Relaxed structures from a DFT study of the C vacancy at the perfect 60° dislocation in C (Fd-3m)

They can include metastable forms and reference structures, such as a clean host or a free molecule. Learned potentials proposed many of the starting structures, and made any amorphous part.

The defect in the perfect supercell (C575), relaxed in r2SCAN:
575
Lattice="13.0796 -12.3316 0 13.0796 12.3316 0 0 0 10.0687" pbc="T T T"
C 13.08 -10.79 0.001
C 14.534 -10.276 0
C 10.173 -8.736 0.001
C 14.534 -8.735 0
C 11.626 -8.222 0
C 7.267 -6.68 0.001
C 11.626 -6.68 0
C 8.72 -6.166 0
C 13.08 -6.166 0
C 8.72 -4.625 0
C 13.079 -4.625 -0.001
C 5.814 -4.111 0.001
C 10.173 -4.111 0
C 14.532 -4.111 -0.001
C 5.814 -2.569 0
C 10.173 -2.57 -0.001
C 14.532 -2.569 -0.001
C 18.891 -2.568 0
C 23.245 -2.584 0.009
C 2.908 -2.055 0.001
C 7.267 -2.056 0
C 11.626 -2.056 -0.001
C 15.985 -2.055 0
C 20.343 -2.056 0.003
C 2.907 -0.514 0.001
C 7.267 -0.514 -0.001
C 11.626 -0.515 -0.001
C 15.985 -0.513 0
C 20.345 -0.515 0.002
C 24.707 -0.513 0.003
C 0.002 0.001 0.002
C 4.36 0 0
C 13.079 0 -0.001
C 17.438 0.001 0
C 21.799 -0.003 0.003
C 4.36 1.541 -0.001
C 13.08 1.541 -0.001
C 17.439 1.542 0.001
C 21.799 1.54 0.002
C 14.533 2.055 0
C 18.892 2.056 0.001
C 23.252 2.054 0.001
C 14.533 3.597 0
C 18.893 3.597 0.001
C 11.628 4.109 -0.001
C 15.987 4.111 0.001
C 20.346 4.11 0.001
C 11.627 5.651 0
C 15.987 5.652 0.001
C 13.082 6.165 0.001
C 17.44 6.166 0.001
C 13.084 7.706 0.004
C 17.441 7.707 0.001
C 10.292 8.249 0.024
C 14.537 8.221 0.002
C 14.534 9.762 0.002
C 11.633 10.28 0.005
C 19.632 -4.616 1.247
C 9.448 5.664 1.244
C 12.353 -10.276 1.26
C 12.353 -8.735 1.259
C 16.715 -8.733 1.257
C 9.447 -8.222 1.259
C 13.807 -8.221 1.258
C 9.447 -6.68 1.259
C 13.807 -6.68 1.258
C 18.173 -6.675 1.254
C 6.54 -6.166 1.259
C 10.9 -6.166 1.259
C 15.26 -6.165 1.257
C 6.54 -4.625 1.259
C 10.9 -4.625 1.258
C 15.259 -4.624 1.257
C 7.993 -4.111 1.259
C 12.353 -4.111 1.258
C 16.712 -4.109 1.257
C 3.634 -2.569 1.26
C 7.993 -2.569 1.258
C 12.353 -2.57 1.258
C 16.712 -2.568 1.258
C 21.07 -2.564 1.263
C 5.087 -2.055 1.259
C 9.447 -2.056 1.258
C 13.806 -2.055 1.258
C 18.164 -2.053 1.259
C 22.526 -2.057 1.264
C 0.728 -0.513 1.26
C 5.087 -0.514 1.258
C 9.447 -0.514 1.258
C 13.806 -0.514 1.258
C 18.165 -0.512 1.259
C 22.526 -0.515 1.261
C 2.181 0.001 1.26
C 6.54 0 1.258
C 10.9 -0.001 1.258
C 15.259 0 1.258
C 19.618 0.002 1.26
C 23.979 0 1.261
C 2.181 1.542 1.259
C 6.54 1.541 1.257
C 10.9 1.54 1.258
C 15.259 1.542 1.259
C 19.619 1.542 1.26
C 23.979 1.541 1.26
C 3.634 2.056 1.258
C 7.994 2.055 1.257
C 12.354 2.055 1.258
C 16.713 2.056 1.259
C 21.073 2.055 1.26
C 7.995 3.597 1.255
C 12.354 3.596 1.258
C 16.713 3.597 1.259
C 21.073 3.596 1.26
C 5.089 4.113 1.256
C 9.451 4.104 1.257
C 13.807 4.11 1.259
C 18.166 4.111 1.259
C 13.808 5.652 1.26
C 18.167 5.652 1.259
C 6.552 6.174 1.252
C 10.903 6.167 1.256
C 15.261 6.166 1.26
C 10.906 7.708 1.263
C 15.262 7.707 1.261
C 12.37 8.221 1.27
C 16.715 8.221 1.26
C 12.357 9.763 1.264
C 13.809 10.277 1.262
C 21.02 -4.046 1.35
C 13.08 -10.79 2.518
C 14.534 -10.276 2.517
C 10.173 -8.735 2.518
C 14.534 -8.735 2.517
C 11.627 -8.221 2.518
C 15.987 -8.22 2.516
C 7.267 -6.68 2.518
C 11.627 -6.68 2.517
C 15.988 -6.679 2.515
C 8.72 -6.166 2.518
C 13.08 -6.166 2.517
C 17.442 -6.164 2.514
C 8.72 -4.625 2.517
C 13.079 -4.625 2.516
C 17.437 -4.623 2.516
C 5.814 -4.111 2.518
C 10.173 -4.111 2.517
C 14.532 -4.111 2.516
C 18.886 -4.106 2.519
C 5.814 -2.569 2.518
C 10.173 -2.57 2.517
C 14.532 -2.569 2.517
C 18.89 -2.565 2.519
C 23.253 -2.569 2.52
C 2.908 -2.055 2.519
C 7.267 -2.055 2.517
C 11.626 -2.056 2.517
C 15.985 -2.054 2.517
C 20.34 -2.039 2.527
C 2.908 -0.513 2.518
C 7.267 -0.514 2.517
C 11.626 -0.514 2.516
C 15.985 -0.513 2.517
C 20.343 -0.506 2.522
C 24.706 -0.514 2.52
C 0.001 0 2.519
C 4.361 0.001 2.517
C 8.72 0 2.516
C 13.079 0 2.517
C 17.438 0.001 2.518
C 21.799 0.001 2.52
C 4.361 1.542 2.516
C 8.72 1.541 2.515
C 13.08 1.541 2.517
C 17.439 1.542 2.518
C 21.8 1.542 2.519
C 5.814 2.056 2.515
C 10.174 2.054 2.516
C 14.533 2.055 2.517
C 18.892 2.056 2.518
C 23.253 2.055 2.519
C 5.815 3.599 2.514
C 10.175 3.596 2.516
C 14.533 3.597 2.518
C 18.893 3.597 2.518
C 7.268 4.113 2.513
C 11.627 4.111 2.517
C 15.986 4.111 2.518
C 20.346 4.11 2.518
C 7.27 5.657 2.51
C 11.627 5.653 2.516
C 15.987 5.652 2.518
C 8.719 6.173 2.504
C 13.082 6.165 2.519
C 17.44 6.166 2.518
C 8.723 7.715 2.5
C 13.087 7.707 2.523
C 17.441 7.707 2.518
C 10.175 8.225 2.518
C 14.538 8.221 2.521
C 14.535 9.763 2.52
C 11.627 10.277 2.521
C 12.353 -10.276 3.777
C 12.353 -8.735 3.776
C 16.714 -8.734 3.774
C 9.447 -8.221 3.777
C 13.807 -8.221 3.775
C 9.447 -6.68 3.776
C 13.806 -6.68 3.775
C 18.167 -6.678 3.772
C 6.54 -6.166 3.776
C 10.9 -6.166 3.776
C 15.26 -6.166 3.774
C 6.541 -4.625 3.776
C 10.899 -4.625 3.775
C 15.258 -4.624 3.775
C 19.619 -4.622 3.773
C 7.994 -4.111 3.776
C 12.352 -4.111 3.775
C 16.71 -4.109 3.775
C 21.071 -4.106 3.781
C 3.634 -2.569 3.777
C 7.993 -2.569 3.776
C 12.352 -2.57 3.775
C 16.711 -2.568 3.776
C 21.072 -2.565 3.779
C 5.087 -2.055 3.776
C 9.447 -2.056 3.775
C 13.805 -2.055 3.775
C 18.163 -2.053 3.777
C 22.526 -2.054 3.779
C 0.727 -0.514 3.777
C 5.087 -0.514 3.776
C 9.447 -0.514 3.775
C 13.806 -0.514 3.775
C 18.164 -0.511 3.777
C 22.526 -0.513 3.779
C 2.18 0 3.777
C 6.54 0 3.775
C 10.9 -0.001 3.775
C 15.259 0.001 3.776
C 19.617 0.005 3.779
C 23.979 0 3.778
C 2.18 1.542 3.776
C 6.541 1.542 3.774
C 10.9 1.541 3.775
C 15.259 1.542 3.776
C 19.618 1.544 3.778
C 23.98 1.541 3.777
C 3.634 2.056 3.775
C 7.994 2.056 3.773
C 12.353 2.055 3.775
C 16.712 2.056 3.776
C 21.073 2.056 3.778
C 7.994 3.598 3.772
C 12.353 3.597 3.775
C 16.713 3.597 3.776
C 21.073 3.597 3.777
C 5.088 4.112 3.773
C 9.447 4.113 3.772
C 13.807 4.111 3.776
C 18.166 4.111 3.777
C 9.446 5.656 3.768
C 13.807 5.652 3.777
C 18.167 5.652 3.777
C 6.541 6.168 3.771
C 10.899 6.167 3.774
C 15.26 6.166 3.777
C 10.899 7.708 3.777
C 15.262 7.707 3.779
C 12.354 8.221 3.779
C 16.715 8.221 3.778
C 12.354 9.763 3.779
C 13.807 10.277 3.778
C 13.08 -10.79 5.035
C 14.533 -10.276 5.035
C 10.173 -8.735 5.035
C 14.533 -8.735 5.034
C 11.626 -8.222 5.035
C 15.987 -8.221 5.033
C 7.267 -6.68 5.035
C 11.626 -6.68 5.034
C 15.986 -6.679 5.033
C 8.72 -6.166 5.035
C 13.079 -6.166 5.034
C 17.439 -6.165 5.032
C 8.72 -4.625 5.034
C 13.078 -4.625 5.033
C 17.437 -4.624 5.032
C 5.814 -4.111 5.035
C 10.173 -4.111 5.034
C 14.531 -4.111 5.033
C 18.89 -4.11 5.032
C 5.814 -2.569 5.035
C 10.173 -2.57 5.034
C 14.531 -2.569 5.034
C 18.891 -2.568 5.034
C 23.252 -2.569 5.039
C 2.907 -2.055 5.036
C 7.267 -2.055 5.034
C 11.626 -2.056 5.034
C 15.984 -2.054 5.034
C 20.344 -2.053 5.037
C 2.907 -0.514 5.035
C 7.267 -0.514 5.034
C 11.626 -0.515 5.033
C 15.985 -0.513 5.034
C 20.345 -0.512 5.037
C 24.706 -0.514 5.037
C 0 0 5.036
C 4.36 0 5.034
C 8.72 0 5.033
C 13.079 0 5.034
C 17.438 0.002 5.035
C 21.799 0 5.037
C 4.36 1.542 5.034
C 8.72 1.542 5.032
C 13.08 1.541 5.034
C 17.439 1.543 5.035
C 21.799 1.541 5.036
C 5.814 2.056 5.033
C 10.173 2.055 5.032
C 14.533 2.055 5.034
C 18.892 2.057 5.036
C 23.253 2.055 5.036
C 5.814 3.597 5.032
C 10.173 3.598 5.031
C 14.533 3.597 5.035
C 18.893 3.598 5.036
C 7.267 4.111 5.031
C 11.626 4.111 5.034
C 15.986 4.111 5.035
C 20.346 4.111 5.035
C 7.267 5.653 5.03
C 11.625 5.653 5.035
C 15.987 5.652 5.035
C 8.719 6.167 5.03
C 13.079 6.166 5.035
C 17.44 6.166 5.035
C 8.719 7.708 5.034
C 13.079 7.707 5.038
C 17.441 7.707 5.035
C 10.172 8.221 5.039
C 14.533 8.221 5.037
C 14.533 9.762 5.037
C 11.626 10.276 5.038
C 12.353 -10.277 6.294
C 12.353 -8.736 6.293
C 16.713 -8.735 6.292
C 9.447 -8.222 6.294
C 13.806 -8.222 6.293
C 9.447 -6.68 6.293
C 13.806 -6.68 6.292
C 18.165 -6.68 6.29
C 6.54 -6.166 6.294
C 10.9 -6.166 6.293
C 15.259 -6.166 6.291
C 6.541 -4.625 6.293
C 10.899 -4.625 6.293
C 15.257 -4.624 6.291
C 19.615 -4.625 6.29
C 7.994 -4.111 6.293
C 12.352 -4.111 6.292
C 16.707 -4.11 6.29
C 21.068 -4.111 6.288
C 3.634 -2.569 6.294
C 7.993 -2.57 6.293
C 12.352 -2.57 6.292
C 16.71 -2.568 6.292
C 21.07 -2.569 6.296
C 5.087 -2.055 6.293
C 9.447 -2.056 6.292
C 13.805 -2.055 6.292
C 18.163 -2.053 6.292
C 22.524 -2.057 6.298
C 0.727 -0.514 6.295
C 5.087 -0.514 6.293
C 9.447 -0.515 6.292
C 13.806 -0.514 6.292
C 18.164 -0.512 6.293
C 22.525 -0.516 6.297
C 2.18 0 6.294
C 6.54 0 6.292
C 10.9 -0.001 6.291
C 15.259 0.001 6.293
C 19.618 0.002 6.294
C 23.979 -0.001 6.296
C 2.18 1.541 6.293
C 6.54 1.541 6.291
C 10.9 1.539 6.29
C 15.259 1.542 6.293
C 19.619 1.543 6.294
C 23.979 1.54 6.295
C 3.633 2.055 6.292
C 7.993 2.055 6.29
C 12.353 2.055 6.292
C 16.712 2.056 6.293
C 21.073 2.055 6.295
C 7.993 3.596 6.29
C 12.354 3.597 6.292
C 16.713 3.597 6.294
C 21.073 3.596 6.294
C 5.086 4.111 6.291
C 9.447 4.11 6.29
C 13.807 4.11 6.293
C 18.166 4.111 6.294
C 9.445 5.652 6.292
C 13.806 5.652 6.294
C 18.167 5.652 6.294
C 6.539 6.165 6.289
C 10.898 6.166 6.295
C 15.26 6.166 6.294
C 10.896 7.706 6.301
C 15.261 7.707 6.294
C 12.351 8.22 6.297
C 16.714 8.221 6.294
C 12.352 9.761 6.297
C 13.806 10.276 6.295
C 17.438 -6.166 7.549
C 17.431 -4.624 7.547
C 18.876 -4.11 7.542
C 20.339 -2.051 7.549
C 8.72 -0.001 7.55
C 8.72 1.54 7.549
C 5.813 2.055 7.55
C 10.175 2.051 7.548
C 5.813 3.596 7.549
C 10.176 3.59 7.546
C 7.266 4.109 7.548
C 7.266 5.652 7.549
C 13.079 -10.791 7.553
C 14.533 -10.277 7.552
C 10.173 -8.736 7.553
C 14.533 -8.735 7.551
C 11.626 -8.222 7.552
C 15.986 -8.221 7.55
C 7.267 -6.68 7.552
C 11.626 -6.68 7.552
C 15.986 -6.68 7.55
C 8.72 -6.166 7.552
C 13.08 -6.166 7.551
C 8.72 -4.625 7.552
C 13.079 -4.625 7.551
C 5.814 -4.111 7.552
C 10.173 -4.111 7.551
C 14.531 -4.111 7.551
C 5.814 -2.569 7.552
C 10.173 -2.57 7.551
C 14.532 -2.569 7.551
C 18.888 -2.568 7.55
C 23.249 -2.574 7.559
C 2.907 -2.055 7.553
C 7.267 -2.056 7.551
C 11.626 -2.056 7.551
C 15.984 -2.055 7.551
C 2.907 -0.514 7.552
C 7.267 -0.515 7.551
C 11.626 -0.515 7.55
C 15.985 -0.513 7.551
C 20.344 -0.512 7.553
C 24.705 -0.516 7.555
C -0.001 -0.001 7.553
C 4.36 0 7.551
C 13.079 0 7.551
C 17.438 0.001 7.552
C 21.799 -0.003 7.555
C 4.36 1.541 7.551
C 13.08 1.541 7.551
C 17.439 1.542 7.552
C 21.799 1.54 7.554
C 14.533 2.055 7.551
C 18.892 2.056 7.553
C 23.252 2.054 7.553
C 14.533 3.597 7.552
C 18.893 3.597 7.553
C 11.627 4.109 7.55
C 15.986 4.111 7.552
C 20.346 4.11 7.553
C 11.626 5.652 7.553
C 15.987 5.652 7.552
C 8.717 6.163 7.551
C 13.08 6.165 7.552
C 17.44 6.166 7.552
C 8.713 7.702 7.569
C 13.082 7.706 7.553
C 17.44 7.707 7.552
C 10.166 8.22 7.565
C 14.535 8.221 7.553
C 14.534 9.762 7.553
C 11.625 10.274 7.556
C 20.994 -4.082 8.719
C 12.353 -10.277 8.811
C 12.353 -8.736 8.81
C 16.713 -8.735 8.809
C 9.447 -8.222 8.811
C 13.806 -8.222 8.81
C 9.447 -6.68 8.81
C 13.806 -6.68 8.81
C 18.168 -6.679 8.808
C 6.54 -6.166 8.811
C 10.9 -6.166 8.81
C 15.26 -6.166 8.809
C 6.54 -4.625 8.81
C 10.899 -4.625 8.81
C 15.258 -4.624 8.809
C 19.614 -4.624 8.806
C 7.993 -4.111 8.81
C 12.352 -4.111 8.81
C 16.711 -4.11 8.809
C 3.634 -2.569 8.811
C 7.993 -2.569 8.81
C 12.353 -2.57 8.809
C 16.711 -2.568 8.809
C 21.069 -2.584 8.822
C 5.087 -2.055 8.81
C 9.447 -2.056 8.809
C 13.806 -2.055 8.809
C 18.163 -2.054 8.81
C 22.523 -2.069 8.817
C 0.727 -0.514 8.812
C 5.087 -0.514 8.81
C 9.447 -0.515 8.809
C 13.806 -0.514 8.81
C 18.165 -0.513 8.81
C 22.524 -0.521 8.815
C 2.18 0 8.811
C 6.54 -0.001 8.809
C 10.9 -0.001 8.809
C 15.259 0 8.81
C 19.618 0.001 8.812
C 23.978 -0.003 8.813
C 2.18 1.541 8.81
C 6.54 1.54 8.808
C 10.901 1.539 8.808
C 15.259 1.542 8.81
C 19.619 1.542 8.811
C 23.978 1.539 8.812
C 3.634 2.055 8.809
C 7.993 2.053 8.807
C 12.354 2.054 8.809
C 16.712 2.056 8.81
C 21.073 2.054 8.812
C 7.994 3.593 8.805
C 12.354 3.596 8.809
C 16.713 3.597 8.811
C 21.073 3.596 8.811
C 5.087 4.111 8.808
C 9.452 4.095 8.799
C 13.807 4.11 8.81
C 18.166 4.111 8.811
C 9.448 5.646 8.806
C 13.807 5.652 8.811
C 18.167 5.652 8.811
C 6.541 6.167 8.805
C 10.9 6.163 8.813
C 15.261 6.166 8.811
C 10.889 7.702 8.825
C 15.261 7.707 8.811
C 12.361 8.22 8.812
C 16.714 8.221 8.811
C 12.353 9.761 8.814
C 13.808 10.276 8.812
C 8.733 6.045 10.045
C 15.987 -8.22 10.068
C 15.988 -6.679 10.067
C 17.442 -6.164 10.066
C 17.44 -4.623 10.067
C 18.893 -4.107 10.066
C 8.72 -0.001 10.068
C 8.72 1.541 10.067
C 5.813 2.054 10.067
C 10.175 2.052 10.067
C 5.813 3.596 10.066
C 10.176 3.593 10.065
C 7.265 4.104 10.063
C 7.278 5.665 10.059
